Relaxed structures from a DFT study of Cu at the coincidence interface of Rh(111) with Ti-terminated TiN(111)

They can include metastable forms and reference structures, such as a clean host or a free molecule. Learned potentials proposed many of the starting structures, and made any amorphous part.

A periodic cell (CuN39Rh95Ti52), relaxed in r2SCAN with the first 42 atoms held:
187
Lattice="10.7495 0 0 -5.3747 9.3093 0 5.3747 -3.1031 22.6404" pbc="T T T"
N -0.007 6.211 18.443
N 8.236 -2.382 18.465
N 11.131 -1.672 18.489
N 14.062 -0.972 18.465
N 6.213 -0.243 18.474
N 9.096 0.505 18.489
N 11.999 1.18 18.489
N 4.157 1.887 18.52
N 7.029 2.67 18.52
N 9.928 3.368 18.465
N 2.043 4.051 18.474
N 4.915 4.766 18.52
N 7.847 5.515 18.474
Ti 10.742 0.004 19.644
Ti 12.8 -2.107 19.669
Ti 4.987 -1.451 19.657
Ti 7.885 -0.723 19.669
Ti 2.906 0.68 19.663
Ti 5.868 1.402 19.665
Ti 8.7 2.19 19.663
Ti 11.541 2.843 19.669
Ti 3.639 3.527 19.665
Ti 6.594 4.395 19.665
Ti 9.505 5.058 19.657
Ti 1.61 5.716 19.657
Ti 4.495 6.453 19.663
Rh 3.951 -0.752 21.787
Rh 6.628 -0.761 21.791
Rh 9.431 -0.79 21.755
Rh 12.085 -0.733 21.755
Rh 8.003 1.464 21.804
Rh 10.709 1.537 21.755
Rh 2.626 1.647 21.804
Rh 9.418 3.81 21.787
Rh 1.387 3.95 21.791
Rh 8.087 6.134 21.791
Rh -0.007 6.211 21.763
Rh 5.473 6.212 21.804
Rh 2.733 6.264 21.787
Rh 5.28 1.582 21.918
Rh 6.732 3.795 21.918
Rh 4.089 3.946 21.918
Rh -0.029 1.55 1.43
Rh 8.061 1.538 1.41
Rh 2.663 1.563 1.41
Rh 5.387 1.557 1.407
Rh -1.392 3.88 1.446
Rh 1.299 3.863 1.44
Rh 4.015 3.869 1.408
Rh 6.704 3.901 1.407
Rh 2.706 6.178 1.447
Rh 5.383 6.226 1.41
Rh -2.693 6.256 1.439
Rh 1.377 8.517 1.44
Rh 4.044 8.523 1.43
Rh -4.031 8.564 1.431
Rh -1.333 8.578 1.445
Rh -0.006 6.212 1.485
Rh 1.334 0.791 3.614
Rh 4.03 0.797 3.616
Rh 6.714 0.78 3.614
Rh 9.395 0.775 3.614
Rh -0.023 3.103 3.622
Rh 2.679 3.109 3.615
Rh 5.369 3.11 3.607
Rh 8.041 3.106 3.617
Rh -1.358 5.441 3.63
Rh 1.339 5.428 3.63
Rh 4.036 5.426 3.617
Rh 6.713 5.441 3.614
Rh -2.69 7.783 3.623
Rh 0.002 7.77 3.63
Rh 2.697 7.753 3.623
Rh 5.378 7.765 3.615
Rh 2.683 0.007 5.808
Rh 5.384 0.01 5.803
Rh 8.07 0.01 5.805
Rh 10.743 0.007 5.813
Rh 1.331 2.322 5.807
Rh 4.028 2.327 5.808
Rh 6.715 2.342 5.808
Rh 9.399 2.338 5.808
Rh 2.675 4.647 5.803
Rh -0.012 4.657 5.801
Rh 5.36 4.661 5.807
Rh 8.045 4.675 5.803
Rh -1.353 6.998 5.801
Rh 1.346 6.988 5.801
Rh 4.024 6.988 5.808
Rh 6.704 7 5.806
Cu -0.006 6.215 7.912
Rh 9.407 -0.786 8.012
Rh 12.099 -0.752 8.013
Rh 4.058 -0.739 7.976
Rh 6.753 -0.746 7.974
Rh 2.701 1.552 8.011
Rh 5.394 1.571 8.003
Rh 8.053 1.581 8.011
Rh 10.724 1.562 8.013
Rh 1.335 3.842 7.975
Rh 4.022 3.859 8.002
Rh 6.691 3.904 8.002
Rh 9.359 3.902 7.975
Rh 2.691 6.171 7.975
Rh 5.353 6.2 8.011
Rh 8.019 6.24 7.975
Rh 1.26 5.406 10.099
Rh -1.336 5.53 10.105
Rh 0.068 7.716 10.103
Rh 1.308 0.803 10.301
Rh 4.107 0.772 10.275
Rh 6.784 0.769 10.284
Rh 9.402 0.75 10.302
Rh -0.1 3.123 10.254
Rh 2.634 3.061 10.284
Rh 5.371 3.111 10.297
Rh 8.029 3.19 10.274
Rh 3.977 5.376 10.274
Rh 6.695 5.508 10.286
Rh 2.724 7.678 10.253
Rh -2.637 7.846 10.255
Rh 5.401 7.785 10.302
Ti 4.873 -1.383 12.373
Ti 7.831 -0.674 12.397
Ti 10.74 0.002 12.414
Ti 2.85 0.733 12.39
Ti 5.75 1.461 12.407
Ti 8.68 2.113 12.389
Ti 0.859 2.861 12.398
Ti 3.75 3.6 12.405
Ti 6.603 4.262 12.407
Ti 9.499 4.923 12.373
Ti 1.726 5.778 12.373
Ti 4.57 6.472 12.393
Ti 7.408 7.133 12.398
N 0.437 4.551 13.525
N -1.668 6.653 13.526
N 1.205 7.424 13.525
N 9.485 -1.173 13.569
N 12.388 -0.495 13.569
N 4.523 0.252 13.583
N 7.421 0.979 13.596
N 10.35 1.679 13.569
N 2.497 2.391 13.595
N 5.366 3.107 13.621
N 8.26 3.803 13.584
N 3.315 5.265 13.583
N 6.181 5.95 13.596
Ti -0.01 6.21 14.727
Ti 11.144 -1.674 14.793
Ti 3.291 -0.962 14.771
Ti 6.187 -0.23 14.771
Ti 9.088 0.495 14.792
Ti 11.992 1.19 14.793
Ti 4.132 1.907 14.788
Ti 7.023 2.638 14.789
Ti 9.926 3.345 14.771
Ti 2.067 4.066 14.77
Ti 4.944 4.775 14.788
Ti 7.845 5.485 14.772
Ti 2.881 6.938 14.771
N 12.803 -2.153 16.023
N 4.952 -1.433 16.01
N 7.842 -0.703 16.023
N 10.742 0.004 16.029
N 2.891 0.709 16.034
N 5.783 1.438 16.045
N 8.682 2.162 16.034
N 11.579 2.868 16.023
N 3.713 3.581 16.045
N 6.604 4.302 16.045
N 9.506 5.017 16.01
N 1.643 5.736 16.009
N 4.528 6.45 16.034
Ti 6.601 -1.9 17.27
Ti 9.49 -1.182 17.266
Ti 12.396 -0.487 17.267
Ti 4.547 0.236 17.286
Ti 7.444 0.969 17.284
Ti 10.34 1.682 17.267
Ti 2.476 2.378 17.284
Ti 5.368 3.108 17.316
Ti 8.265 3.834 17.285
Ti 0.415 4.543 17.27
Ti 3.291 5.253 17.286
Ti 6.182 5.975 17.284
Ti 9.087 6.679 17.27

A periodic cell (CuN39Rh95Ti52), relaxed in r2SCAN with the first 42 atoms held:
187
Lattice="10.7495 0 0 -5.3747 9.3093 0 5.3747 -3.1031 22.6404" pbc="T T T"
N -0.007 6.211 18.443
N 8.236 -2.382 18.465
N 11.131 -1.672 18.489
N 14.062 -0.972 18.465
N 6.213 -0.243 18.474
N 9.096 0.505 18.489
N 11.999 1.18 18.489
N 4.157 1.887 18.52
N 7.029 2.67 18.52
N 9.928 3.368 18.465
N 2.043 4.051 18.474
N 4.915 4.766 18.52
N 7.847 5.515 18.474
Ti 10.742 0.004 19.644
Ti 12.8 -2.107 19.669
Ti 4.987 -1.451 19.657
Ti 7.885 -0.723 19.669
Ti 2.906 0.68 19.663
Ti 5.868 1.402 19.665
Ti 8.7 2.19 19.663
Ti 11.541 2.843 19.669
Ti 3.639 3.527 19.665
Ti 6.594 4.395 19.665
Ti 9.505 5.058 19.657
Ti 1.61 5.716 19.657
Ti 4.495 6.453 19.663
Rh 3.951 -0.752 21.787
Rh 6.628 -0.761 21.791
Rh 9.431 -0.79 21.755
Rh 12.085 -0.733 21.755
Rh 8.003 1.464 21.804
Rh 10.709 1.537 21.755
Rh 2.626 1.647 21.804
Rh 9.418 3.81 21.787
Rh 1.387 3.95 21.791
Rh 8.087 6.134 21.791
Rh -0.007 6.211 21.763
Rh 5.473 6.212 21.804
Rh 2.733 6.264 21.787
Rh 5.28 1.582 21.918
Rh 6.732 3.795 21.918
Rh 4.089 3.946 21.918
Rh -0.025 1.541 1.431
Rh 8.06 1.533 1.416
Rh 2.662 1.559 1.411
Rh 5.386 1.554 1.406
Rh 1.298 3.859 1.439
Rh 4.013 3.865 1.407
Rh 6.702 3.898 1.406
Rh 2.704 6.176 1.447
Rh 5.382 6.224 1.411
Rh -2.694 6.255 1.438
Rh 1.377 8.512 1.439
Rh 4.047 8.52 1.423
Rh -4.036 8.562 1.424
Rh -1.335 8.574 1.449
Rh -1.389 3.88 1.453
Rh -0.006 6.21 1.482
Rh 1.334 0.784 3.618
Rh 4.03 0.789 3.618
Rh 6.715 0.776 3.61
Rh 9.394 0.77 3.615
Rh -0.024 3.097 3.622
Rh 2.679 3.102 3.616
Rh 5.366 3.103 3.609
Rh 8.039 3.1 3.616
Rh -1.363 5.434 3.627
Rh 1.34 5.422 3.629
Rh 4.034 5.421 3.615
Rh 6.709 5.436 3.613
Rh 2.693 7.748 3.622
Rh -2.69 7.778 3.621
Rh 0 7.769 3.629
Rh 5.376 7.759 3.616
Rh 2.684 -0.001 5.811
Rh 5.376 0.003 5.812
Rh 8.063 0.006 5.805
Rh 10.742 0.002 5.812
Rh 1.33 2.311 5.808
Rh 4.025 2.313 5.813
Rh 6.712 2.33 5.806
Rh 9.394 2.329 5.81
Rh -0.02 4.649 5.793
Rh 2.676 4.636 5.802
Rh 5.358 4.654 5.805
Rh 8.042 4.667 5.799
Rh -1.353 6.995 5.797
Rh 1.342 6.983 5.798
Rh 4.023 6.979 5.809
Rh 6.704 6.995 5.806
Rh -0.004 6.203 7.941
Cu 4.055 -0.758 7.978
Rh 6.757 -0.773 7.975
Rh 9.404 -0.791 8.014
Rh 12.084 -0.763 8.008
Rh 2.695 1.546 8.011
Rh 5.388 1.569 7.999
Rh 8.043 1.568 8.01
Rh 10.723 1.55 8.013
Rh 1.319 3.84 7.975
Rh 4.021 3.848 8
Rh 6.688 3.892 7.997
Rh 9.357 3.905 7.98
Rh 2.677 6.162 7.985
Rh 5.352 6.191 8.011
Rh 8.024 6.233 7.97
Rh 1.278 5.368 10.148
Rh -1.366 5.526 10.145
Rh 0.071 7.742 10.128
Rh -2.621 7.851 10.223
Rh 4.114 0.749 10.271
Rh 9.402 0.739 10.303
Rh 1.316 0.789 10.3
Rh 6.78 0.755 10.272
Rh -0.107 3.103 10.253
Rh 2.634 3.051 10.275
Rh 5.37 3.107 10.303
Rh 8.026 3.18 10.265
Rh 3.98 5.368 10.264
Rh 6.696 5.503 10.269
Rh 2.74 7.668 10.263
Rh 5.404 7.776 10.308
Ti 4.866 -1.389 12.38
Ti 7.829 -0.669 12.396
Ti 10.739 0.006 12.414
Ti 2.851 0.737 12.389
Ti 5.75 1.463 12.404
Ti 8.683 2.117 12.388
Ti 0.863 2.868 12.396
Ti 3.751 3.608 12.403
Ti 6.605 4.264 12.403
Ti 9.513 4.928 12.394
Ti 1.72 5.793 12.394
Ti 4.568 6.476 12.392
Ti 7.409 7.137 12.376
N 0.443 4.555 13.538
N -1.672 6.653 13.533
N 1.201 7.434 13.535
N 9.485 -1.169 13.568
N 12.389 -0.493 13.564
N 4.522 0.255 13.581
N 7.422 0.983 13.593
N 10.353 1.683 13.568
N 2.499 2.395 13.593
N 5.367 3.11 13.616
N 8.262 3.805 13.583
N 3.317 5.271 13.585
N 6.185 5.955 13.589
Ti -0.01 6.214 14.741
Ti 11.146 -1.671 14.788
Ti 3.29 -0.96 14.768
Ti 6.186 -0.225 14.771
Ti 9.089 0.498 14.791
Ti 11.993 1.193 14.791
Ti 4.133 1.911 14.786
Ti 7.023 2.641 14.787
Ti 9.927 3.345 14.774
Ti 2.069 4.068 14.772
Ti 4.945 4.777 14.786
Ti 7.843 5.488 14.769
Ti 2.885 6.942 14.776
N 12.803 -2.151 16.022
N 4.95 -1.429 16.012
N 7.843 -0.7 16.024
N 10.742 0.006 16.028
N 2.892 0.711 16.032
N 5.783 1.441 16.044
N 8.682 2.163 16.034
N 11.58 2.869 16.024
N 3.715 3.583 16.045
N 6.605 4.304 16.044
N 9.505 5.019 16.012
N 1.644 5.739 16.012
N 4.53 6.452 16.034
Ti 6.601 -1.898 17.272
Ti 9.492 -1.181 17.266
Ti 12.395 -0.486 17.266
Ti 4.547 0.236 17.285
Ti 7.445 0.97 17.284
Ti 10.34 1.683 17.267
Ti 2.477 2.378 17.284
Ti 5.368 3.108 17.315
Ti 8.265 3.835 17.285
Ti 0.415 4.543 17.272
Ti 3.291 5.254 17.287
Ti 6.181 5.976 17.282
Ti 9.086 6.68 17.27

A periodic cell (CuN39Rh95Ti52), relaxed in r2SCAN with the first 42 atoms held:
187
Lattice="10.7495 0 0 -5.3747 9.3093 0 5.3747 -3.1031 22.6404" pbc="T T T"
N -0.007 6.211 18.443
N 8.236 -2.382 18.465
N 11.131 -1.672 18.489
N 14.062 -0.972 18.465
N 6.213 -0.243 18.474
N 9.096 0.505 18.489
N 11.999 1.18 18.489
N 4.157 1.887 18.52
N 7.029 2.67 18.52
N 9.928 3.368 18.465
N 2.043 4.051 18.474
N 4.915 4.766 18.52
N 7.847 5.515 18.474
Ti 10.742 0.004 19.644
Ti 12.8 -2.107 19.669
Ti 4.987 -1.451 19.657
Ti 7.885 -0.723 19.669
Ti 2.906 0.68 19.663
Ti 5.868 1.402 19.665
Ti 8.7 2.19 19.663
Ti 11.541 2.843 19.669
Ti 3.639 3.527 19.665
Ti 6.594 4.395 19.665
Ti 9.505 5.058 19.657
Ti 1.61 5.716 19.657
Ti 4.495 6.453 19.663
Rh 3.951 -0.752 21.787
Rh 6.628 -0.761 21.791
Rh 9.431 -0.79 21.755
Rh 12.085 -0.733 21.755
Rh 8.003 1.464 21.804
Rh 10.709 1.537 21.755
Rh 2.626 1.647 21.804
Rh 9.418 3.81 21.787
Rh 1.387 3.95 21.791
Rh 8.087 6.134 21.791
Rh -0.007 6.211 21.763
Rh 5.473 6.212 21.804
Rh 2.733 6.264 21.787
Rh 5.28 1.582 21.918
Rh 6.732 3.795 21.918
Rh 4.089 3.946 21.918
Rh -0.027 1.543 1.423
Rh 8.066 1.535 1.41
Rh 2.666 1.559 1.411
Rh 5.391 1.554 1.407
Rh -1.387 3.874 1.446
Rh 1.301 3.859 1.443
Rh 4.018 3.864 1.407
Rh 6.707 3.897 1.406
Rh 2.708 6.176 1.447
Rh 5.382 6.221 1.418
Rh -2.686 6.252 1.446
Rh 1.381 8.513 1.44
Rh 4.05 8.521 1.424
Rh -4.032 8.566 1.43
Rh -1.329 8.575 1.445
Rh -0.002 6.21 1.481
Rh 1.34 0.784 3.617
Rh 4.035 0.793 3.617
Rh 6.721 0.775 3.613
Rh 9.401 0.771 3.617
Rh -0.015 3.099 3.623
Rh 2.683 3.104 3.615
Rh 5.373 3.104 3.609
Rh 8.048 3.099 3.618
Rh -1.356 5.435 3.627
Rh 1.345 5.419 3.628
Rh 4.042 5.422 3.615
Rh 6.717 5.436 3.613
Rh 2.7 7.748 3.622
Rh -2.685 7.778 3.62
Rh 0.009 7.767 3.629
Rh 5.382 7.761 3.616
Rh 2.687 0.004 5.809
Rh 5.391 0.007 5.802
Rh 8.078 0.006 5.807
Rh 10.753 0.004 5.815
Rh 1.342 2.321 5.814
Rh 4.029 2.323 5.81
Rh 6.723 2.335 5.808
Rh 9.41 2.333 5.814
Rh -0.004 4.648 5.8
Rh 2.683 4.638 5.803
Rh 5.365 4.657 5.804
Rh 8.05 4.667 5.799
Rh -1.347 6.988 5.794
Rh 1.356 6.974 5.797
Rh 4.033 6.976 5.807
Rh 6.708 6.993 5.808
Rh -0.002 6.213 7.937
Rh 4.074 -0.759 7.984
Rh 6.759 -0.773 7.979
Rh 9.416 -0.797 8.014
Rh 12.106 -0.757 8.013
Rh 2.722 1.533 8.008
Rh 10.73 1.545 8.016
Rh 5.399 1.559 8.001
Rh 8.06 1.571 8.012
Cu 1.324 3.82 7.969
Rh 4.033 3.847 7.995
Rh 6.695 3.893 7.997
Rh 9.363 3.9 7.982
Rh 2.687 6.161 7.976
Rh 5.361 6.187 8.007
Rh 8.043 6.237 7.974
Rh 1.29 5.313 10.108
Rh -1.352 5.504 10.144
Rh 0.101 7.712 10.157
Rh 9.402 0.726 10.306
Rh 1.314 0.796 10.304
Rh 4.125 0.75 10.278
Rh 6.792 0.752 10.269
Rh -0.108 3.091 10.256
Rh 2.635 3.051 10.255
Rh 5.376 3.096 10.301
Rh 8.027 3.171 10.268
Rh 3.983 5.357 10.263
Rh 6.706 5.499 10.268
Rh 2.744 7.656 10.26
Rh -2.633 7.84 10.254
Rh 5.41 7.773 10.303
Ti 4.866 -1.388 12.396
Ti 7.826 -0.67 12.394
Ti 10.74 0.003 12.414
Ti 2.85 0.732 12.389
Ti 5.747 1.46 12.406
Ti 8.683 2.116 12.387
Ti 0.863 2.872 12.389
Ti 3.745 3.598 12.394
Ti 6.602 4.261 12.403
Ti 9.507 4.933 12.399
Ti 1.711 5.804 12.369
Ti 4.565 6.475 12.389
Ti 7.406 7.132 12.397
N 0.441 4.558 13.531
N -1.673 6.653 13.539
N 1.201 7.434 13.539
N 9.483 -1.17 13.567
N 12.387 -0.494 13.569
N 4.519 0.255 13.588
N 7.421 0.981 13.593
N 10.353 1.684 13.566
N 2.496 2.393 13.588
N 5.363 3.108 13.614
N 8.259 3.803 13.584
N 3.307 5.27 13.574
N 6.178 5.95 13.591
Ti -0.01 6.212 14.742
Ti 11.142 -1.673 14.79
Ti 3.288 -0.959 14.775
Ti 6.186 -0.224 14.774
Ti 9.087 0.496 14.792
Ti 11.992 1.192 14.79
Ti 4.131 1.911 14.787
Ti 7.023 2.64 14.786
Ti 9.927 3.344 14.772
Ti 2.066 4.07 14.764
Ti 4.941 4.777 14.784
Ti 7.84 5.485 14.775
Ti 2.881 6.941 14.771
N 12.801 -2.152 16.024
N 4.95 -1.43 16.014
N 7.843 -0.701 16.024
N 10.741 0.006 16.028
N 2.89 0.712 16.034
N 5.782 1.441 16.045
N 8.681 2.163 16.033
N 11.58 2.87 16.022
N 3.712 3.583 16.043
N 6.601 4.303 16.044
N 9.504 5.017 16.012
N 1.644 5.738 16.01
N 4.527 6.451 16.032
Ti 6.601 -1.898 17.271
Ti 9.491 -1.181 17.266
Ti 12.394 -0.486 17.267
Ti 4.546 0.236 17.287
Ti 7.445 0.97 17.285
Ti 10.34 1.683 17.267
Ti 2.476 2.379 17.283
Ti 5.368 3.109 17.314
Ti 8.264 3.834 17.285
Ti 0.414 4.542 17.271
Ti 3.289 5.254 17.285
Ti 6.181 5.976 17.283
Ti 9.086 6.679 17.272

A periodic cell (CuN39Rh95Ti52), relaxed in r2SCAN with the first 42 atoms held:
187
Lattice="10.7495 0 0 -5.3747 9.3093 0 5.3747 -3.1031 22.6404" pbc="T T T"
N -0.007 6.211 18.443
N 8.236 -2.382 18.465
N 11.131 -1.672 18.489
N 14.062 -0.972 18.465
N 6.213 -0.243 18.474
N 9.096 0.505 18.489
N 11.999 1.18 18.489
N 4.157 1.887 18.52
N 7.029 2.67 18.52
N 9.928 3.368 18.465
N 2.043 4.051 18.474
N 4.915 4.766 18.52
N 7.847 5.515 18.474
Ti 10.742 0.004 19.644
Ti 12.8 -2.107 19.669
Ti 4.987 -1.451 19.657
Ti 7.885 -0.723 19.669
Ti 2.906 0.68 19.663
Ti 5.868 1.402 19.665
Ti 8.7 2.19 19.663
Ti 11.541 2.843 19.669
Ti 3.639 3.527 19.665
Ti 6.594 4.395 19.665
Ti 9.505 5.058 19.657
Ti 1.61 5.716 19.657
Ti 4.495 6.453 19.663
Rh 3.951 -0.752 21.787
Rh 6.628 -0.761 21.791
Rh 9.431 -0.79 21.755
Rh 12.085 -0.733 21.755
Rh 8.003 1.464 21.804
Rh 10.709 1.537 21.755
Rh 2.626 1.647 21.804
Rh 9.418 3.81 21.787
Rh 1.387 3.95 21.791
Rh 8.087 6.134 21.791
Rh -0.007 6.211 21.763
Rh 5.473 6.212 21.804
Rh 2.733 6.264 21.787
Rh 5.28 1.582 21.918
Rh 6.732 3.795 21.918
Rh 4.089 3.946 21.918
Rh -0.031 1.544 1.421
Rh 8.06 1.537 1.408
Rh 2.659 1.561 1.409
Rh 5.386 1.557 1.409
Rh 1.3 3.86 1.447
Rh 4.014 3.868 1.406
Rh 6.701 3.902 1.405
Rh 2.705 6.18 1.446
Rh 5.38 6.226 1.41
Rh -2.696 6.258 1.437
Rh 1.377 8.517 1.438
Rh 4.045 8.524 1.423
Rh -4.037 8.566 1.423
Rh -1.336 8.578 1.445
Rh -1.395 3.876 1.451
Rh -0.006 6.217 1.487
Rh 1.331 0.789 3.615
Rh 4.028 0.797 3.613
Rh 6.71 0.782 3.612
Rh 9.391 0.774 3.615
Rh -0.027 3.101 3.62
Rh 2.676 3.107 3.612
Rh 5.366 3.107 3.608
Rh 8.039 3.106 3.614
Rh -1.365 5.44 3.626
Rh 1.338 5.426 3.627
Rh 4.034 5.426 3.616
Rh 6.707 5.44 3.613
Rh -2.695 7.783 3.62
Rh 0 7.771 3.626
Rh 2.693 7.754 3.621
Rh 5.374 7.765 3.614
Rh 2.684 0.012 5.808
Rh 5.379 0.02 5.805
Rh 8.061 0.015 5.807
Rh 10.739 0.008 5.812
Rh 1.331 2.323 5.802
Rh 4.028 2.325 5.809
Rh 6.704 2.334 5.815
Rh 9.388 2.338 5.807
Rh 2.674 4.641 5.797
Rh -0.02 4.653 5.795
Rh 5.355 4.653 5.808
Rh 8.036 4.668 5.798
Rh -1.354 7.001 5.792
Rh 1.341 6.986 5.791
Rh 4.021 6.984 5.808
Rh 6.698 6.998 5.804
Rh -0.01 6.218 7.936
Rh 6.749 -0.765 7.97
Rh 9.404 -0.782 8.013
Rh 12.095 -0.753 8.012
Rh 4.054 -0.748 7.975
Rh 2.696 1.554 8.002
Cu 5.393 1.567 8.012
Rh 8.048 1.572 8.01
Rh 10.722 1.561 8.013
Rh 1.318 3.848 7.972
Rh 4.019 3.863 7.993
Rh 6.685 3.905 7.992
Rh 9.35 3.907 7.978
Rh 2.677 6.168 7.98
Rh 5.35 6.196 8.011
Rh 8.028 6.244 7.972
Rh 1.271 5.379 10.14
Rh -1.372 5.53 10.142
Rh 0.075 7.75 10.136
Rh 9.399 0.744 10.306
Rh 1.3 0.806 10.303
Rh 4.114 0.792 10.251
Rh 6.779 0.758 10.275
Rh -0.114 3.111 10.25
Rh 2.634 3.058 10.261
Rh 5.371 3.102 10.295
Rh 8.018 3.183 10.264
Rh 3.978 5.374 10.27
Rh 6.694 5.514 10.274
Rh 2.734 7.673 10.252
Rh 5.399 7.787 10.296
Rh -2.647 7.866 10.255
Ti 4.872 -1.399 12.393
Ti 7.829 -0.667 12.389
Ti 10.743 0.004 12.411
Ti 2.858 0.726 12.373
Ti 5.749 1.462 12.394
Ti 8.685 2.117 12.387
Ti 0.865 2.865 12.391
Ti 3.751 3.602 12.4
Ti 6.602 4.261 12.397
Ti 9.515 4.925 12.391
Ti 1.722 5.79 12.393
Ti 4.57 6.474 12.389
Ti 7.412 7.128 12.392
N 0.446 4.551 13.536
N -1.67 6.648 13.537
N 1.206 7.431 13.535
N 9.486 -1.17 13.565
N 12.391 -0.496 13.563
N 4.524 0.249 13.576
N 7.423 0.982 13.59
N 10.355 1.681 13.565
N 2.5 2.388 13.586
N 5.367 3.107 13.612
N 8.262 3.803 13.581
N 3.318 5.267 13.583
N 6.182 5.95 13.592
Ti -0.008 6.21 14.743
Ti 11.144 -1.673 14.79
Ti 3.29 -0.96 14.772
Ti 6.188 -0.226 14.768
Ti 9.091 0.495 14.791
Ti 11.995 1.19 14.787
Ti 4.133 1.905 14.78
Ti 7.023 2.639 14.784
Ti 9.929 3.343 14.773
Ti 2.07 4.064 14.77
Ti 4.945 4.776 14.786
Ti 7.845 5.484 14.771
Ti 2.883 6.941 14.771
N 12.803 -2.153 16.023
N 4.952 -1.431 16.011
N 7.843 -0.701 16.022
N 10.743 0.005 16.027
N 2.892 0.71 16.031
N 5.784 1.439 16.043
N 8.682 2.162 16.032
N 11.581 2.867 16.022
N 3.715 3.581 16.043
N 6.604 4.302 16.044
N 9.506 5.016 16.012
N 1.646 5.736 16.012
N 4.529 6.451 16.032
Ti 6.602 -1.899 17.272
Ti 9.492 -1.181 17.266
Ti 12.395 -0.486 17.265
Ti 4.548 0.236 17.284
Ti 7.445 0.97 17.283
Ti 10.341 1.682 17.266
Ti 2.477 2.377 17.282
Ti 5.368 3.107 17.314
Ti 8.265 3.834 17.285
Ti 0.415 4.542 17.272
Ti 3.291 5.254 17.286
Ti 6.182 5.976 17.283
Ti 9.086 6.679 17.272
